Relaxed structures from a DFT study of CH2CNH adsorbed on Rh(111)

They can include metastable forms and reference structures, such as a clean host or a free molecule. Learned potentials proposed many of the starting structures, and made any amorphous part.

A slab (C2H3NRh64), relaxed in rev-vdW-DF2 with the first 32 atoms held:
70
Lattice="10.7803 0 0 -5.3901 9.336 0 0 0 22.5" pbc="T T F"
Rh 0 1.556 6
Rh 2.695 1.556 6
Rh 5.39 1.556 6
Rh 8.085 1.556 6
Rh -1.347 3.89 6
Rh 1.347 3.89 6
Rh 4.043 3.89 6
Rh 6.738 3.89 6
Rh -2.695 6.224 6
Rh 0 6.224 6
Rh 2.695 6.224 6
Rh 5.39 6.224 6
Rh -4.043 8.558 6
Rh -1.348 8.558 6
Rh 1.348 8.558 6
Rh 4.043 8.558 6
Rh 1.347 0.778 8.2
Rh 4.043 0.778 8.2
Rh 6.738 0.778 8.2
Rh 9.433 0.778 8.2
Rh 0 3.112 8.2
Rh 2.695 3.112 8.2
Rh 5.39 3.112 8.2
Rh 8.085 3.112 8.2
Rh -1.347 5.446 8.2
Rh 1.347 5.446 8.2
Rh 4.043 5.446 8.2
Rh 6.738 5.446 8.2
Rh -2.695 7.78 8.2
Rh 0 7.78 8.2
Rh 2.695 7.78 8.2
Rh 5.39 7.78 8.2
Rh 8.073 4.664 10.347
Rh 2.695 0 10.363
Rh 1.345 2.34 10.359
Rh 4.041 2.343 10.365
Rh 6.728 2.338 10.362
Rh 9.425 2.333 10.36
Rh -0.008 4.676 10.364
Rh 2.696 4.679 10.365
Rh 5.389 4.691 10.382
Rh -1.353 7.01 10.36
Rh 1.346 7.008 10.374
Rh 4.053 7.002 10.381
Rh 6.735 6.998 10.364
Rh -5.381 9.328 10.387
Rh -0.03 9.323 10.409
Rh 2.688 9.331 10.369
Rh -0.023 1.588 12.527
Rh 2.692 1.633 12.524
Rh 5.386 1.571 12.532
Rh 8.072 1.563 12.528
Rh -1.356 3.89 12.53
Rh 1.337 3.908 12.525
Rh 4.041 3.917 12.53
Rh 6.735 3.877 12.519
Rh 0.022 6.225 12.536
Rh 2.699 6.238 12.54
Rh 1.323 8.568 12.544
Rh 4.015 8.581 12.529
Rh -2.645 6.173 12.553
Rh -4.077 8.643 12.565
Rh 5.382 6.234 12.7
Rh -1.365 8.584 12.676
C -3.414 7.143 14.079
N -2.77 8.328 14.235
C 6.158 6.604 14.677
H 6.247 5.603 15.114
H -2.929 8.905 15.071
H 5.546 7.297 15.273

A slab (C2H3NRh64), relaxed in rev-vdW-DF2 with the first 32 atoms held:
70
Lattice="10.7803 0 0 -5.3901 9.336 0 0 0 22.5" pbc="T T F"
Rh 0 1.556 6
Rh 2.695 1.556 6
Rh 5.39 1.556 6
Rh 8.085 1.556 6
Rh -1.347 3.89 6
Rh 1.347 3.89 6
Rh 4.043 3.89 6
Rh 6.738 3.89 6
Rh -2.695 6.224 6
Rh 0 6.224 6
Rh 2.695 6.224 6
Rh 5.39 6.224 6
Rh -4.043 8.558 6
Rh -1.348 8.558 6
Rh 1.348 8.558 6
Rh 4.043 8.558 6
Rh 1.347 0.778 8.2
Rh 4.043 0.778 8.2
Rh 6.738 0.778 8.2
Rh 9.433 0.778 8.2
Rh 0 3.112 8.2
Rh 2.695 3.112 8.2
Rh 5.39 3.112 8.2
Rh 8.085 3.112 8.2
Rh -1.347 5.446 8.2
Rh 1.347 5.446 8.2
Rh 4.043 5.446 8.2
Rh 6.738 5.446 8.2
Rh -2.695 7.78 8.2
Rh 0 7.78 8.2
Rh 2.695 7.78 8.2
Rh 5.39 7.78 8.2
Rh 2.693 0.01 10.37
Rh 5.38 0.009 10.364
Rh 8.075 0.004 10.363
Rh 10.777 0.002 10.362
Rh 1.36 2.329 10.388
Rh 4.039 2.332 10.375
Rh 6.724 2.334 10.367
Rh 9.43 2.332 10.371
Rh 0.007 4.661 10.361
Rh 2.705 4.654 10.387
Rh 5.377 4.661 10.375
Rh 8.072 4.661 10.365
Rh -1.351 7.008 10.361
Rh 1.344 7.001 10.367
Rh 4.036 7.001 10.361
Rh 6.733 7.005 10.362
Rh -0.022 1.553 12.532
Rh 8.066 1.556 12.534
Rh -1.354 3.89 12.529
Rh 1.32 3.901 12.532
Rh 6.753 3.9 12.527
Rh -2.696 6.218 12.526
Rh -0.011 6.22 12.528
Rh 2.673 6.254 12.53
Rh 5.392 6.25 12.523
Rh -4.066 8.544 12.528
Rh -1.352 8.516 12.514
Rh 1.334 8.562 12.536
Rh 4.029 8.565 12.527
Rh 5.387 1.544 12.649
Rh 4.05 3.97 12.596
Rh 2.653 1.514 12.652
C 4.171 2.014 14.213
N 4.227 3.319 14.494
C 3.204 1.084 14.713
H 3.498 0.04 14.873
H 3.667 3.679 15.278
H 2.437 1.45 15.41

A slab (C2H3NRh64), relaxed in rev-vdW-DF2 with the first 32 atoms held:
70
Lattice="10.7803 0 0 -5.3901 9.336 0 0 0 22.5" pbc="T T F"
Rh 0 1.556 6
Rh 2.695 1.556 6
Rh 5.39 1.556 6
Rh 8.085 1.556 6
Rh -1.347 3.89 6
Rh 1.347 3.89 6
Rh 4.043 3.89 6
Rh 6.738 3.89 6
Rh -2.695 6.224 6
Rh 0 6.224 6
Rh 2.695 6.224 6
Rh 5.39 6.224 6
Rh -4.043 8.558 6
Rh -1.348 8.558 6
Rh 1.348 8.558 6
Rh 4.043 8.558 6
Rh 1.347 0.778 8.2
Rh 4.043 0.778 8.2
Rh 6.738 0.778 8.2
Rh 9.433 0.778 8.2
Rh 0 3.112 8.2
Rh 2.695 3.112 8.2
Rh 5.39 3.112 8.2
Rh 8.085 3.112 8.2
Rh -1.347 5.446 8.2
Rh 1.347 5.446 8.2
Rh 4.043 5.446 8.2
Rh 6.738 5.446 8.2
Rh -2.695 7.78 8.2
Rh 0 7.78 8.2
Rh 2.695 7.78 8.2
Rh 5.39 7.78 8.2
Rh 1.352 2.347 10.36
Rh 4.046 2.338 10.368
Rh 6.738 2.335 10.361
Rh 9.428 2.334 10.362
Rh -2.697 4.67 10.361
Rh -0.001 4.677 10.368
Rh 2.691 4.676 10.362
Rh 5.384 4.673 10.362
Rh -1.331 7 10.385
Rh 1.342 7.007 10.37
Rh 4.014 6.988 10.4
Rh 6.736 7.002 10.366
Rh -2.683 9.331 10.356
Rh 0.014 9.331 10.392
Rh 2.69 9.333 10.372
Rh 5.386 9.333 10.354
Rh 0.008 1.561 12.521
Rh 2.694 1.558 12.526
Rh 5.375 1.588 12.534
Rh 8.093 1.591 12.525
Rh 1.342 3.845 12.51
Rh -1.37 3.878 12.528
Rh 4.046 3.899 12.535
Rh 6.73 3.9 12.532
Rh -2.705 6.226 12.53
Rh 5.412 6.226 12.54
Rh -4.036 8.568 12.525
Rh -1.375 8.579 12.531
Rh 4.103 8.592 12.509
Rh -0.06 6.204 12.583
Rh 2.753 6.246 12.692
Rh 1.332 8.644 12.666
N 1.124 6.196 14.222
C 1.866 7.328 14.152
C 1.86 8.569 14.813
H 2.789 9.117 14.978
H 1.096 5.643 15.085
H 1.039 8.786 15.504

A slab (C2H3NRh64), relaxed in rev-vdW-DF2 with the first 32 atoms held:
70
Lattice="10.7803 0 0 -5.3901 9.336 0 0 0 22.5" pbc="T T F"
Rh 0 1.556 6
Rh 2.695 1.556 6
Rh 5.39 1.556 6
Rh 8.085 1.556 6
Rh -1.347 3.89 6
Rh 1.347 3.89 6
Rh 4.043 3.89 6
Rh 6.738 3.89 6
Rh -2.695 6.224 6
Rh 0 6.224 6
Rh 2.695 6.224 6
Rh 5.39 6.224 6
Rh -4.043 8.558 6
Rh -1.348 8.558 6
Rh 1.348 8.558 6
Rh 4.043 8.558 6
Rh 1.347 0.778 8.2
Rh 4.043 0.778 8.2
Rh 6.738 0.778 8.2
Rh 9.433 0.778 8.2
Rh 0 3.112 8.2
Rh 2.695 3.112 8.2
Rh 5.39 3.112 8.2
Rh 8.085 3.112 8.2
Rh -1.347 5.446 8.2
Rh 1.347 5.446 8.2
Rh 4.043 5.446 8.2
Rh 6.738 5.446 8.2
Rh -2.695 7.78 8.2
Rh 0 7.78 8.2
Rh 2.695 7.78 8.2
Rh 5.39 7.78 8.2
Rh 5.389 0.003 10.361
Rh 8.081 0.003 10.368
Rh 1.339 2.336 10.362
Rh 4.041 2.337 10.359
Rh 9.42 2.342 10.366
Rh 6.737 2.354 10.381
Rh -0.014 4.671 10.366
Rh 2.696 4.667 10.364
Rh 5.39 4.681 10.379
Rh 8.068 4.681 10.393
Rh -1.36 6.998 10.377
Rh 1.347 7.004 10.365
Rh 4.04 7.004 10.365
Rh 6.726 6.998 10.371
Rh -2.704 9.332 10.365
Rh 5.39 9.33 10.369
Rh 5.379 1.537 12.521
Rh 8.081 1.548 12.535
Rh -0.011 1.558 12.527
Rh 2.684 1.553 12.528
Rh -1.338 3.873 12.534
Rh 1.332 3.889 12.528
Rh 3.988 3.871 12.521
Rh 0.015 6.228 12.527
Rh 2.693 6.222 12.531
Rh -4.057 8.587 12.538
Rh -1.34 8.57 12.521
Rh 1.347 8.557 12.531
Rh 4.04 8.551 12.532
Rh 5.365 6.214 12.642
Rh -2.653 6.252 12.582
Rh 6.701 3.842 12.657
C 6.415 5.495 14.222
N -3.288 6.226 14.513
C 6.134 4.174 14.715
H 5.091 3.895 14.904
H -2.681 5.895 15.274
H 6.855 3.721 15.411

A slab (C2H3NRh64), relaxed in rev-vdW-DF2 with the first 32 atoms held:
70
Lattice="10.7803 0 0 -5.3901 9.336 0 0 0 22.5" pbc="T T F"
Rh 0 1.556 6
Rh 2.695 1.556 6
Rh 5.39 1.556 6
Rh 8.085 1.556 6
Rh -1.347 3.89 6
Rh 1.347 3.89 6
Rh 4.043 3.89 6
Rh 6.738 3.89 6
Rh -2.695 6.224 6
Rh 0 6.224 6
Rh 2.695 6.224 6
Rh 5.39 6.224 6
Rh -4.043 8.558 6
Rh -1.348 8.558 6
Rh 1.348 8.558 6
Rh 4.043 8.558 6
Rh 1.347 0.778 8.2
Rh 4.043 0.778 8.2
Rh 6.738 0.778 8.2
Rh 9.433 0.778 8.2
Rh 0 3.112 8.2
Rh 2.695 3.112 8.2
Rh 5.39 3.112 8.2
Rh 8.085 3.112 8.2
Rh -1.347 5.446 8.2
Rh 1.347 5.446 8.2
Rh 4.043 5.446 8.2
Rh 6.738 5.446 8.2
Rh -2.695 7.78 8.2
Rh 0 7.78 8.2
Rh 2.695 7.78 8.2
Rh 5.39 7.78 8.2
Rh 10.769 0.003 10.359
Rh 1.338 2.34 10.361
Rh 4.038 2.333 10.361
Rh 6.731 2.333 10.363
Rh 9.426 2.342 10.366
Rh -2.696 4.671 10.363
Rh -0.004 4.68 10.382
Rh 2.682 4.675 10.36
Rh 5.384 4.67 10.361
Rh -4.042 7.003 10.361
Rh -1.336 6.998 10.384
Rh 1.328 6.999 10.393
Rh 4.027 7.006 10.361
Rh -2.691 9.331 10.359
Rh 0.005 9.327 10.382
Rh 2.676 9.328 10.389
Rh -0.006 1.559 12.528
Rh 2.681 1.561 12.526
Rh 5.37 1.587 12.529
Rh 8.081 1.572 12.527
Rh -1.368 3.879 12.531
Rh 1.353 3.873 12.525
Rh 4.032 3.891 12.527
Rh 6.724 3.896 12.528
Rh -2.74 6.229 12.527
Rh 2.723 6.206 12.521
Rh 5.378 6.228 12.525
Rh -4.06 8.564 12.526
Rh -1.399 8.588 12.521
Rh 4.053 8.565 12.526
Rh 1.363 8.61 12.615
Rh -0.035 6.201 12.767
C 0.422 7.007 14.482
N 1.062 8.1 14.593
C -0.251 5.851 14.901
H 0.325 5.002 15.28
H -1.279 5.933 15.267
H 1.304 8.52 15.496
